Relaxed crystal structures

Cu3BSe3 (R3c), relaxed in r2SCAN:
{"group": "R3c", "cell": {"a": 10.734, "c": 8.028}, "sites": [["Cu", "18b", 0.3183, 0.331, 0.218], ["B", "6a", 0, 0, 0.8852], ["Se", "18b", 0.2103, 0.115, 0.3744]]}

Cu3ScSe3 (P-31m), relaxed in r2SCAN:
{"group": "P-31m", "cell": {"a": 6.809, "c": 6.423}, "sites": [["Sc", "2c", "1/3", "2/3", 0], ["Se", "6k", 0.3267, 0, 0.234], ["Cu", "6k", 0.347, 0, 0.6199]]}

LuCu3Se3 (R-3), relaxed in r2SCAN:
{"group": "R-3", "cell": {"a": 6.897, "c": 19.603}, "sites": [["Lu", "6c", 0, 0, 0.1662], ["Se", "18f", 0.3351, 0.3419, 0.0864], ["Cu", "18f", 0.3145, 0.331, 0.9604]]}

Cu3ScSe3 (C2/m), no spin, relaxed in r2SCAN:
{"group": "C2/m", "cell": {"a": 20.585, "b": 3.934, "c": 6.494, "beta": 91.22}, "sites": [["Sc", "4i", 0.3429, 0, 0.0185], ["Se", "4i", 0.1124, 0, 0.2255], ["Se", "4i", 0.4451, 0, 0.2522], ["Se", "4i", 0.7758, 0, 0.2324], ["Cu", "4i", 0.1082, 0, 0.6158], ["Cu", "4i", 0.4406, 0, 0.6263], ["Cu", "4i", 0.7824, 0, 0.6066]]}

LuCu3Se3 (P-31m), relaxed in r2SCAN:
{"group": "P-31m", "cell": {"a": 6.896, "c": 6.52}, "sites": [["Lu", "2c", "1/3", "2/3", 0], ["Se", "6k", 0.323, 0, 0.2412], ["Cu", "6k", 0.3515, 0, 0.6224]]}
